Relaxed point defects in Sn2GeO6 (Pbcn)

Each is one defect in a periodic cell, named by the atoms that it adds and removes. Nearby atoms may have rearranged, and its site needn't be the most stable one. Unless it was free, the lattice is the bulk crystal's, which may come from another functional.

One O vacancy (Ge16O95Sn32, charge +2), loosely relaxed in r2SCAN+rVV10:
143
Lattice="0 0 -10.1514 9.1526 0 -5.0757 0 -16.7925 0" pbc="T T T"
Ge 8.896 -10.53 -14.095
Sn 9.151 -15.885 -13.965
Sn 6.871 -7.487 -13.954
Sn 9.149 -4.675 -13.953
Ge 6.871 -1.888 -13.96
O 5.615 -11.749 -13.118
O 5.775 -9.072 -13.128
O 5.854 -3.337 -13.127
O 5.696 -0.676 -13.148
O 5.802 -14.653 -12.967
O 5.632 -6.22 -13.009
O 8.12 -10.557 -12.415
O 7.917 -2.179 -12.394
O 7.887 -13.446 -12.267
O 8.037 -16.124 -12.232
O 8.053 -7.785 -12.242
O 8.146 -5.086 -12.24
Ge 6.869 -14.919 -11.408
Sn 4.561 -12.125 -11.403
Sn 2.251 -9.322 -11.393
Sn 6.862 -9.309 -11.394
Ge 4.626 -6.467 -11.445
Sn 2.297 -3.727 -11.422
Sn 6.898 -3.708 -11.427
Sn 4.58 -0.927 -11.418
O 1.12 -16.121 -10.615
O 5.694 -16.128 -10.607
O 1.242 -13.454 -10.594
O 5.827 -13.451 -10.596
O 5.746 -7.722 -10.604
O 1.061 -5.091 -10.561
O 5.659 -5.054 -10.595
O 0.953 -10.594 -10.457
O 1.159 -7.748 -10.522
O 1.259 -2.191 -10.457
O 5.844 -2.183 -10.452
O 5.57 -10.544 -10.444
O 3.314 -14.598 -9.853
O 7.9 -14.6 -9.855
O 3.608 -6.133 -9.887
O 8.15 -6.242 -9.835
O 3.515 -11.705 -9.704
O 8.111 -11.706 -9.737
O 7.982 -9.05 -9.682
O 3.335 -3.326 -9.724
O 7.909 -3.336 -9.708
O 3.454 -0.666 -9.697
O 8.038 -0.659 -9.702
O 3.24 -9.093 -9.561
Sn 4.566 -15.878 -8.889
Sn 2.272 -13.066 -8.891
Sn 6.849 -13.064 -8.898
Ge 4.557 -10.297 -8.866
Ge 9.151 -10.278 -8.891
Sn 6.872 -7.459 -8.87
Sn 2.413 -7.312 -8.912
Sn 4.627 -4.613 -8.888
Ge 2.291 -1.896 -8.89
Ge 6.878 -1.875 -8.885
O 1.002 -11.639 -8.099
O 5.712 -9.049 -8.086
O 1.268 -3.361 -8.056
O 1.128 -0.672 -8.077
O 5.698 -0.662 -8.077
O 5.588 -11.715 -8.042
O 5.851 -3.309 -8.035
O 1.234 -14.587 -7.922
O 5.815 -14.608 -7.929
O 1.015 -6.31 -7.929
O 5.598 -6.22 -7.927
O 3.486 -10.576 -7.297
O 8.115 -10.585 -7.327
O 3.327 -2.194 -7.321
O 7.914 -2.175 -7.317
O 3.449 -16.119 -7.16
O 8.032 -16.133 -7.165
O 7.872 -13.479 -7.205
O 3.296 -13.434 -7.181
O 3.4 -7.759 -7.155
O 3.522 -5.099 -7.22
O 8.121 -5.07 -7.168
O 7.993 -7.743 -7.14
Ge 2.285 -14.9 -6.356
Ge 6.846 -14.933 -6.366
Sn 0.001 -12.122 -6.353
Sn 6.842 -9.323 -6.381
Sn 4.576 -0.929 -6.356
Sn 4.573 -12.137 -6.332
Ge 0.016 -6.513 -6.323
Ge 4.601 -6.465 -6.337
Ge 9.144 -6.494 -6.319
Sn 2.296 -3.729 -6.347
Sn 6.889 -3.704 -6.34
Sn 0.013 -0.916 -6.347
Sn 2.46 -9.318 -6.147
O 1.12 -16.113 -5.54
O 5.684 -16.142 -5.54
O 5.795 -13.495 -5.525
O 1.261 -13.438 -5.527
O 1.217 -7.766 -5.535
O 5.752 -7.73 -5.545
O 1.061 -5.097 -5.504
O 5.61 -5.043 -5.532
O 5.586 -10.558 -5.385
O 1.024 -10.527 -5.428
O 1.255 -2.193 -5.382
O 5.837 -2.183 -5.377
O 3.321 -14.612 -4.78
O 7.873 -14.646 -4.788
O 8 -11.858 -4.751
O 3.559 -6.217 -4.77
O 8.111 -6.225 -4.763
O 3.523 -11.687 -4.638
O 7.976 -9.102 -4.625
O 3.326 -3.337 -4.648
O 7.909 -3.338 -4.633
O 3.447 -0.679 -4.631
O 8.039 -0.674 -4.622
O 3.493 -9.011 -4.488
Sn -0.001 -15.874 -3.81
Sn 4.556 -15.91 -3.814
Sn 6.796 -13.173 -3.803
Sn 2.3 -13.082 -3.818
Ge 4.615 -10.319 -3.754
Sn 0.004 -4.667 -3.803
Sn 4.594 -4.648 -3.816
Ge 2.286 -1.899 -3.809
Sn 2.31 -7.426 -3.741
O 1.048 -11.712 -3.019
O 1.179 -9.053 -2.996
O 1.264 -3.345 -2.975
O 1.125 -0.667 -3.005
O 1.244 -14.594 -2.839
O 1.03 -6.214 -2.806
O 3.545 -10.565 -2.193
O 3.328 -2.188 -2.243
O 3.449 -16.131 -2.08
O 3.313 -13.45 -2.1
O 3.559 -5.066 -2.119
O 3.404 -7.72 -2.005
Sn 0.002 -12.177 -1.355
Ge 2.291 -14.907 -1.273
Sn 0.013 -0.919 -1.273

One O vacancy (Ge16O95Sn32, charge +1, atomic moments summing to 0.7 μB), loosely relaxed in r2SCAN+rVV10:
143
Lattice="0 0 -10.1514 9.1526 0 -5.0757 0 -16.7925 0" pbc="T T T"
Ge 8.975 -10.462 -14.051
Sn 9.151 -15.88 -13.963
Sn 6.869 -7.481 -13.951
Sn 9.151 -4.675 -13.953
Ge 6.869 -1.893 -13.958
O 5.607 -11.738 -13.134
O 5.754 -9.068 -13.144
O 5.843 -3.334 -13.125
O 5.696 -0.674 -13.149
O 5.813 -14.642 -12.979
O 5.621 -6.219 -12.993
O 8.114 -10.566 -12.4
O 7.906 -2.179 -12.387
O 7.892 -13.451 -12.263
O 8.035 -16.125 -12.231
O 8.036 -7.77 -12.241
O 8.128 -5.075 -12.245
Ge 6.867 -14.912 -11.414
Sn 4.568 -12.12 -11.42
Sn 2.265 -9.32 -11.402
Sn 6.857 -9.307 -11.407
Ge 4.598 -6.481 -11.428
Sn 2.292 -3.728 -11.417
Sn 6.881 -3.716 -11.42
Sn 4.579 -0.924 -11.419
O 1.12 -16.124 -10.615
O 5.695 -16.128 -10.61
O 1.245 -13.461 -10.591
O 5.828 -13.457 -10.6
O 5.743 -7.724 -10.606
O 1.055 -5.081 -10.567
O 5.631 -5.056 -10.591
O 0.988 -10.595 -10.454
O 5.586 -10.558 -10.455
O 1.161 -7.747 -10.547
O 1.258 -2.185 -10.456
O 5.839 -2.181 -10.452
O 3.316 -14.609 -9.851
O 7.9 -14.61 -9.854
O 3.574 -6.187 -9.855
O 8.129 -6.222 -9.841
O 3.535 -11.73 -9.714
O 8.106 -11.72 -9.726
O 7.979 -9.054 -9.687
O 3.33 -3.329 -9.717
O 7.903 -3.335 -9.707
O 3.455 -0.668 -9.694
O 8.036 -0.664 -9.697
O 3.304 -9.107 -9.61
Sn 4.57 -15.878 -8.887
Sn 2.281 -13.067 -8.888
Sn 6.856 -13.073 -8.896
Ge 4.576 -10.309 -8.872
Ge 9.149 -10.283 -8.888
Sn 6.87 -7.463 -8.874
Sn 2.365 -7.409 -8.864
Sn 4.603 -4.643 -8.883
Ge 2.289 -1.897 -8.886
Ge 6.873 -1.885 -8.883
O 1.02 -11.675 -8.076
O 5.733 -9.057 -8.087
O 1.261 -3.345 -8.053
O 1.124 -0.669 -8.077
O 5.699 -0.664 -8.076
O 5.612 -11.73 -8.048
O 5.84 -3.316 -8.041
O 1.242 -14.599 -7.923
O 5.824 -14.615 -7.927
O 1.019 -6.264 -7.917
O 5.623 -6.201 -7.918
O 3.529 -10.59 -7.313
O 8.121 -10.58 -7.316
O 3.323 -2.184 -7.315
O 7.908 -2.175 -7.313
O 3.452 -16.125 -7.158
O 8.032 -16.132 -7.16
O 3.309 -13.452 -7.18
O 7.883 -13.477 -7.194
O 3.536 -5.071 -7.194
O 8.128 -5.062 -7.164
O 3.459 -7.719 -7.142
O 7.992 -7.736 -7.144
Ge 2.287 -14.9 -6.353
Ge 6.854 -14.92 -6.359
Sn 6.847 -9.318 -6.37
Sn 4.578 -0.925 -6.351
Sn 0.002 -12.118 -6.343
Sn 4.576 -12.129 -6.342
Sn 2.341 -9.296 -6.31
Ge 0.005 -6.498 -6.328
Ge 4.611 -6.464 -6.329
Sn 2.293 -3.725 -6.344
Sn 6.882 -3.711 -6.342
Sn 0.008 -0.918 -6.346
O 1.12 -16.12 -5.54
O 5.69 -16.137 -5.54
O 1.257 -13.453 -5.523
O 5.808 -13.483 -5.524
O 1.184 -7.726 -5.526
O 5.762 -7.723 -5.533
O 1.045 -5.069 -5.506
O 5.616 -5.041 -5.514
O 1.017 -10.551 -5.4
O 5.597 -10.566 -5.385
O 1.257 -2.184 -5.38
O 5.838 -2.18 -5.378
O 3.32 -14.617 -4.776
O 7.88 -14.634 -4.781
O 3.558 -6.213 -4.762
O 8.116 -6.222 -4.764
O 8.048 -11.817 -4.705
O 3.53 -11.715 -4.644
O 3.424 -9.052 -4.591
O 7.978 -9.089 -4.623
O 3.326 -3.332 -4.64
O 7.906 -3.335 -4.633
O 3.451 -0.675 -4.624
O 8.036 -0.671 -4.618
Sn 0 -15.876 -3.809
Sn 4.564 -15.898 -3.812
Sn 2.296 -13.078 -3.817
Sn 6.814 -13.138 -3.804
Ge 4.582 -10.3 -3.793
Sn 2.303 -7.458 -3.776
Sn 0.004 -4.672 -3.8
Sn 4.584 -4.66 -3.804
Ge 2.288 -1.898 -3.807
O 1.042 -11.725 -3.003
O 1.171 -9.059 -2.992
O 1.26 -3.338 -2.973
O 1.124 -0.667 -3.002
O 1.248 -14.604 -2.841
O 1.035 -6.22 -2.819
O 3.542 -10.567 -2.219
O 3.324 -2.184 -2.236
O 3.452 -16.13 -2.079
O 3.316 -13.457 -2.102
O 3.55 -5.064 -2.102
O 3.404 -7.727 -2.037
Ge 2.29 -14.903 -1.272
Sn 0.003 -12.16 -1.327
Sn 0.008 -0.918 -1.27
Ge 0 -6.5 -1.249

One Ge vacancy (Ge15O96Sn32, charge -4), relaxed in r2SCAN+rVV10:
143
Lattice="0 0 -10.1514 9.1526 0 -5.0757 0 -16.7925 0" pbc="T T T"
Sn 6.912 -13.003 -13.948
O 5.692 -0.673 -13.158
O 5.698 -9.061 -13.138
O 5.826 -3.333 -13.132
O 5.837 -14.615 -12.995
O 5.613 -6.236 -13.001
O 7.894 -2.181 -12.379
O 7.954 -13.558 -12.279
O 7.801 -10.836 -12.295
O 8.114 -5.039 -12.252
O 8.019 -16.167 -12.234
O 7.964 -7.699 -12.211
Sn 9.135 -12.043 -11.502
Sn 6.905 -9.364 -11.452
Ge 2.277 -14.877 -11.408
Ge 6.876 -14.877 -11.436
Sn 4.575 -12.09 -11.421
Sn 2.247 -9.363 -11.391
Ge 4.576 -6.544 -11.421
Sn 6.863 -3.727 -11.419
Sn 4.576 -0.891 -11.421
O 1.133 -16.167 -10.609
O 5.695 -16.121 -10.609
O 1.199 -13.556 -10.565
O 5.861 -13.447 -10.607
O 1.188 -7.699 -10.63
O 5.758 -7.732 -10.621
O 5.601 -5.053 -10.604
O 1.039 -5.039 -10.589
O 1.348 -10.833 -10.547
O 1.259 -2.181 -10.464
O 5.831 -2.171 -10.469
O 5.598 -10.557 -10.429
O 8.106 -6.194 -9.86
O 7.879 -14.65 -9.841
O 3.316 -14.615 -9.847
O 3.539 -6.235 -9.841
O 8.155 -11.766 -9.696
O 3.453 -9.061 -9.704
O 7.988 -9.055 -9.694
O 3.327 -3.333 -9.711
O 7.895 -3.33 -9.708
O 3.461 -0.673 -9.685
O 8.035 -0.682 -9.688
O 3.674 -11.827 -9.643
Sn -0.001 -15.862 -8.883
Sn 4.564 -15.845 -8.875
Sn 6.894 -13.056 -8.876
Sn 2.24 -13.005 -8.893
Ge 4.592 -10.293 -8.868
Sn 2.267 -7.536 -8.852
Sn 6.867 -7.499 -8.892
Sn 0 -4.674 -8.883
Sn 4.575 -4.698 -8.894
Ge 2.289 -1.896 -8.883
Ge 6.857 -1.895 -8.886
O 5.768 -9.057 -8.053
O 1.254 -3.316 -8.054
O 5.824 -3.326 -8.064
O 1.115 -0.682 -8.082
O 5.689 -0.669 -8.086
O 5.678 -11.724 -8.003
O 1.213 -8.935 -7.975
O 1.293 -14.671 -7.939
O 5.853 -14.626 -7.931
O 1.183 -11.751 -7.914
O 5.642 -6.177 -7.93
O 1.054 -6.149 -7.905
O 3.605 -10.564 -7.303
O 8.143 -10.537 -7.326
O 3.32 -2.17 -7.303
O 7.89 -2.17 -7.307
O 8.031 -16.138 -7.154
O 3.364 -13.515 -7.199
O 7.933 -13.481 -7.178
O 7.983 -7.675 -7.19
O 3.561 -5.017 -7.173
O 8.137 -5.018 -7.168
O 3.451 -16.139 -7.147
O 3.453 -7.673 -7.139
Ge 2.276 -14.855 -6.352
Sn 2.269 -9.324 -6.389
Ge 0.009 -6.519 -6.358
Ge 6.876 -14.854 -6.339
Sn 4.576 -12.137 -6.345
Sn 6.885 -9.326 -6.3
Ge 4.577 -6.489 -6.346
Ge 9.143 -6.518 -6.331
Sn 2.29 -3.72 -6.343
Sn 6.862 -3.719 -6.349
Sn 0.003 -0.911 -6.347
Sn 4.576 -0.901 -6.346
Sn 9.15 -0.91 -6.344
O 5.7 -7.673 -5.552
O 1.121 -16.138 -5.536
O 5.701 -16.14 -5.545
O 1.219 -13.481 -5.515
O 5.787 -13.516 -5.491
O 1.17 -7.675 -5.5
O 1.015 -5.018 -5.522
O 5.592 -5.017 -5.519
O 5.544 -10.562 -5.388
O 1.009 -10.537 -5.368
O 1.263 -2.17 -5.384
O 5.832 -2.17 -5.388
O 7.86 -14.67 -4.753
O 3.299 -14.626 -4.761
O 7.96 -11.749 -4.785
O 3.51 -6.177 -4.762
O 8.098 -6.148 -4.785
O 3.472 -11.723 -4.688
O 7.939 -8.934 -4.714
O 3.384 -9.056 -4.637
O 3.329 -3.326 -4.628
O 7.898 -3.316 -4.638
O 3.464 -0.669 -4.605
O 8.037 -0.682 -4.61
Sn -0.001 -15.868 -3.808
Sn 4.589 -15.845 -3.817
Sn 2.257 -13.057 -3.816
Ge 0 -10.31 -3.809
Ge 4.558 -10.293 -3.821
Sn 2.285 -7.497 -3.797
Sn 6.884 -7.536 -3.838
Sn 0 -4.69 -3.807
Sn 4.578 -4.698 -3.798
Ge 2.296 -1.895 -3.806
Ge 6.864 -1.896 -3.808
O 0.998 -11.766 -2.997
O 5.476 -11.827 -3.048
O 1.164 -9.055 -2.999
O 1.258 -3.33 -2.983
O 1.117 -0.682 -3.004
O 1.273 -14.651 -2.851
O 1.045 -6.193 -2.829
O 3.553 -10.557 -2.261
O 3.322 -2.171 -2.223
O 3.457 -16.121 -2.082
O 3.292 -13.447 -2.085
O 3.395 -7.733 -2.07
O 3.552 -5.054 -2.087
Sn 2.29 -3.728 -1.272
Sn 0.017 -12.043 -1.189

One Ge vacancy (Ge15O96Sn32, charge -3, atomic moments summing to 0.8 μB), loosely relaxed in r2SCAN+rVV10:
143
Lattice="0 0 -10.1514 9.1526 0 -5.0757 0 -16.7925 0" pbc="T T T"
Sn 6.907 -13.01 -13.95
O 5.495 -11.81 -13.189
O 5.721 -9.063 -13.156
O 5.693 -0.672 -13.157
O 5.828 -3.336 -13.132
O 5.836 -14.611 -12.994
O 5.608 -6.227 -12.998
O 7.897 -2.184 -12.382
O 7.949 -13.538 -12.277
O 7.843 -10.796 -12.31
O 8.113 -5.049 -12.253
O 8.022 -16.16 -12.234
O 7.988 -7.717 -12.225
Sn 9.138 -12.052 -11.49
Ge 2.277 -14.878 -11.408
Ge 6.875 -14.879 -11.435
Sn 4.575 -12.101 -11.421
Sn 6.9 -9.356 -11.439
Ge 4.576 -6.532 -11.421
Sn 6.862 -3.723 -11.42
Sn 4.576 -0.891 -11.422
O 1.131 -16.16 -10.609
O 5.695 -16.119 -10.61
O 1.204 -13.538 -10.567
O 5.861 -13.444 -10.605
O 1.163 -7.717 -10.616
O 5.758 -7.73 -10.624
O 5.605 -5.055 -10.601
O 1.039 -5.049 -10.589
O 1.305 -10.793 -10.531
O 1.257 -2.184 -10.461
O 5.831 -2.172 -10.466
O 5.592 -10.555 -10.437
O 8.111 -6.202 -9.852
O 3.317 -14.611 -9.849
O 7.881 -14.644 -9.842
O 3.544 -6.226 -9.844
O 3.655 -11.81 -9.655
O 8.148 -11.754 -9.698
O 3.429 -9.063 -9.686
O 7.99 -9.05 -9.688
O 3.325 -3.336 -9.711
O 7.894 -3.333 -9.71
O 3.46 -0.672 -9.686
O 8.036 -0.68 -9.688
Sn 0 -15.863 -8.884
Sn 4.564 -15.845 -8.877
Sn 6.893 -13.059 -8.877
Sn 2.246 -13.012 -8.892
Ge 4.591 -10.302 -8.872
Sn 2.286 -7.506 -8.869
Sn 6.864 -7.497 -8.891
Sn 0 -4.676 -8.883
Sn 4.579 -4.689 -8.891
Ge 2.289 -1.894 -8.883
Ge 6.858 -1.891 -8.885
O 5.754 -9.053 -8.065
O 1.256 -3.328 -8.054
O 5.826 -3.328 -8.061
O 1.115 -0.683 -8.08
O 5.689 -0.668 -8.084
O 5.671 -11.721 -8.008
O 1.214 -8.973 -8.001
O 1.286 -14.659 -7.937
O 5.85 -14.62 -7.927
O 1.191 -11.735 -7.909
O 1.046 -6.181 -7.911
O 5.633 -6.19 -7.927
O 3.6 -10.561 -7.302
O 8.143 -10.533 -7.322
O 3.321 -2.173 -7.305
O 7.892 -2.174 -7.308
O 8.031 -16.135 -7.154
O 3.359 -13.508 -7.199
O 7.93 -13.475 -7.177
O 7.976 -7.692 -7.163
O 3.555 -5.033 -7.174
O 8.133 -5.03 -7.169
O 3.451 -16.136 -7.148
O 3.439 -7.691 -7.141
Ge 2.277 -14.861 -6.352
Sn 2.292 -9.339 -6.362
Ge 6.876 -14.86 -6.339
Sn 4.576 -12.142 -6.345
Sn 6.86 -9.341 -6.329
Ge 0.004 -6.507 -6.348
Ge 4.576 -6.494 -6.346
Ge 9.148 -6.507 -6.34
Sn 2.292 -3.718 -6.343
Sn 6.86 -3.717 -6.348
Sn 0.002 -0.911 -6.346
Sn 4.576 -0.901 -6.346
Sn 9.151 -0.911 -6.345
O 5.714 -7.69 -5.55
O 1.122 -16.135 -5.537
O 5.702 -16.136 -5.543
O 1.223 -13.475 -5.515
O 5.793 -13.508 -5.492
O 1.175 -7.692 -5.526
O 1.02 -5.03 -5.522
O 5.598 -5.032 -5.518
O 5.548 -10.559 -5.389
O 1.009 -10.533 -5.371
O 1.262 -2.174 -5.383
O 5.832 -2.173 -5.386
O 7.867 -14.657 -4.755
O 3.303 -14.621 -4.764
O 7.955 -11.731 -4.788
O 3.519 -6.19 -4.765
O 8.106 -6.181 -4.779
O 3.48 -11.72 -4.683
O 7.935 -8.973 -4.689
O 3.397 -9.052 -4.625
O 3.327 -3.328 -4.631
O 7.896 -3.329 -4.637
O 3.464 -0.668 -4.607
O 8.038 -0.682 -4.611
Sn -0.001 -15.868 -3.808
Sn 4.589 -15.845 -3.815
Sn 2.259 -13.06 -3.816
Ge 0 -10.308 -3.809
Ge 4.559 -10.301 -3.817
Sn 2.288 -7.496 -3.8
Sn 6.865 -7.506 -3.821
Sn 0 -4.681 -3.808
Sn 4.575 -4.689 -3.801
Ge 2.296 -1.891 -3.806
Ge 6.864 -1.895 -3.808
O 1.006 -11.754 -2.993
O 1.161 -9.05 -3.004
O 1.259 -3.333 -2.981
O 1.116 -0.68 -3.003
O 1.271 -14.644 -2.849
O 1.04 -6.202 -2.838
O 3.558 -10.554 -2.253
O 3.322 -2.172 -2.225
O 3.457 -16.119 -2.082
O 3.292 -13.444 -2.088
O 3.394 -7.73 -2.066
O 3.548 -5.056 -2.091
Sn 2.251 -9.355 -1.252
Sn 2.291 -3.724 -1.271
Sn 0.014 -12.052 -1.201

One Sn vacancy (Ge16O96Sn31, charge -4), loosely relaxed in r2SCAN+rVV10:
143
Lattice="0 0 -10.1514 9.1526 0 -5.0757 0 -16.7925 0" pbc="T T T"
Sn 6.931 -13.188 -13.974
Ge 6.86 -1.884 -13.951
O 5.641 -0.711 -13.153
O 5.625 -11.762 -13.141
O 5.744 -9.072 -13.147
O 5.818 -3.349 -13.096
O 5.794 -14.598 -12.965
O 5.6 -6.224 -13.006
O 8.14 -10.545 -12.375
O 7.916 -2.207 -12.394
O 7.891 -16.128 -12.201
O 7.822 -13.387 -12.179
O 7.977 -7.73 -12.221
O 8.111 -5.077 -12.241
Ge 6.879 -14.942 -11.405
Sn 4.577 -12.166 -11.421
Sn 6.864 -9.331 -11.416
Ge 4.577 -6.471 -11.422
Sn 6.887 -3.684 -11.405
Sn 4.576 -0.908 -11.42
O 1.331 -13.387 -10.664
O 1.262 -16.128 -10.64
O 5.661 -16.124 -10.571
O 5.809 -13.478 -10.558
O 1.177 -7.73 -10.62
O 5.743 -7.725 -10.623
O 1.042 -5.078 -10.599
O 5.621 -5.059 -10.588
O 5.597 -10.579 -10.469
O 1.013 -10.545 -10.468
O 1.238 -2.207 -10.446
O 5.85 -2.176 -10.44
O 3.36 -14.598 -9.876
O 7.907 -14.614 -9.816
O 3.554 -6.225 -9.837
O 8.124 -6.238 -9.84
O 3.528 -11.762 -9.701
O 8.114 -11.709 -9.729
O 3.409 -9.072 -9.694
O 7.982 -9.06 -9.687
O 7.903 -3.362 -9.687
O 3.335 -3.349 -9.745
O 3.512 -0.711 -9.688
O 8.058 -0.689 -9.73
Sn 4.559 -15.871 -8.865
Sn 2.221 -13.188 -8.869
Sn 6.865 -13.083 -8.894
Ge 0 -10.305 -8.884
Ge 4.559 -10.341 -8.893
Sn 2.296 -7.485 -8.885
Sn 6.852 -7.484 -8.886
Sn 0 -4.687 -8.882
Sn 4.576 -4.647 -8.875
Ge 2.293 -1.883 -8.889
Ge 6.927 -1.852 -8.863
O 1.049 -11.699 -8.065
O 5.631 -11.703 -8.052
O 1.173 -9.053 -8.075
O 5.735 -9.064 -8.087
O 1.3 -3.421 -8.08
O 5.871 -3.351 -8.068
O 1.239 -0.719 -8.107
O 5.709 -0.674 -8.063
O 5.842 -14.612 -7.901
O 1.022 -6.248 -7.925
O 5.603 -6.221 -7.929
O 1.23 -14.56 -7.817
O 8.129 -10.553 -7.303
O 3.554 -10.549 -7.301
O 3.401 -2.255 -7.331
O 7.923 -2.126 -7.266
O 8.019 -16.11 -7.169
O 3.37 -13.433 -7.189
O 7.886 -13.398 -7.212
O 7.98 -7.726 -7.155
O 3.533 -5.062 -7.167
O 8.116 -5.073 -7.17
O 3.477 -16.132 -7.146
O 3.41 -7.721 -7.146
Sn 0.01 -0.734 -6.577
Ge 2.258 -14.889 -6.381
Sn 0.015 -12.139 -6.366
Sn 6.86 -9.318 -6.353
Sn 6.887 -3.671 -6.352
Ge 6.893 -14.888 -6.311
Sn 4.576 -12.117 -6.345
Sn 9.139 -12.14 -6.326
Sn 2.292 -9.317 -6.338
Ge -0.001 -6.494 -6.345
Ge 4.577 -6.471 -6.346
Sn 2.266 -3.671 -6.338
Sn 4.576 -0.925 -6.345
Sn 9.143 -0.734 -6.111
O 1.133 -16.11 -5.52
O 5.675 -16.132 -5.545
O 1.267 -13.398 -5.479
O 5.782 -13.433 -5.502
O 1.173 -7.725 -5.535
O 5.744 -7.721 -5.545
O 1.038 -5.072 -5.519
O 5.621 -5.062 -5.524
O 1.025 -10.553 -5.389
O 5.599 -10.549 -5.39
O 5.753 -2.255 -5.359
O 1.231 -2.125 -5.423
O 7.922 -14.561 -4.875
O 3.31 -14.612 -4.79
O 3.551 -6.221 -4.763
O 8.131 -6.249 -4.764
O 3.522 -11.703 -4.638
O 8.104 -11.7 -4.627
O 3.418 -9.064 -4.603
O 7.981 -9.052 -4.616
O 3.283 -3.35 -4.622
O 7.853 -3.421 -4.61
O 3.445 -0.674 -4.627
O 7.913 -0.72 -4.582
Sn 0.001 -15.936 -3.806
Sn 4.595 -15.87 -3.825
Sn 2.288 -13.083 -3.797
Ge 0.001 -10.319 -3.809
Ge 4.593 -10.341 -3.797
Sn 2.302 -7.484 -3.804
Sn 6.857 -7.486 -3.805
Sn 0 -4.686 -3.807
Sn 4.578 -4.647 -3.817
Ge 2.227 -1.851 -3.825
O 1.04 -11.709 -2.963
O 1.171 -9.06 -3.004
O 1.25 -3.362 -3.003
O 1.095 -0.689 -2.958
O 1.246 -14.613 -2.874
O 1.03 -6.238 -2.849
O 3.556 -10.578 -2.221
O 3.304 -2.177 -2.249
O 3.492 -16.124 -2.119
O 3.345 -13.479 -2.133
O 3.411 -7.725 -2.068
O 3.533 -5.059 -2.102
Ge 2.275 -14.943 -1.285
Sn 2.29 -9.331 -1.275
Ge 0.001 -6.495 -1.268
Sn 2.267 -3.684 -1.285
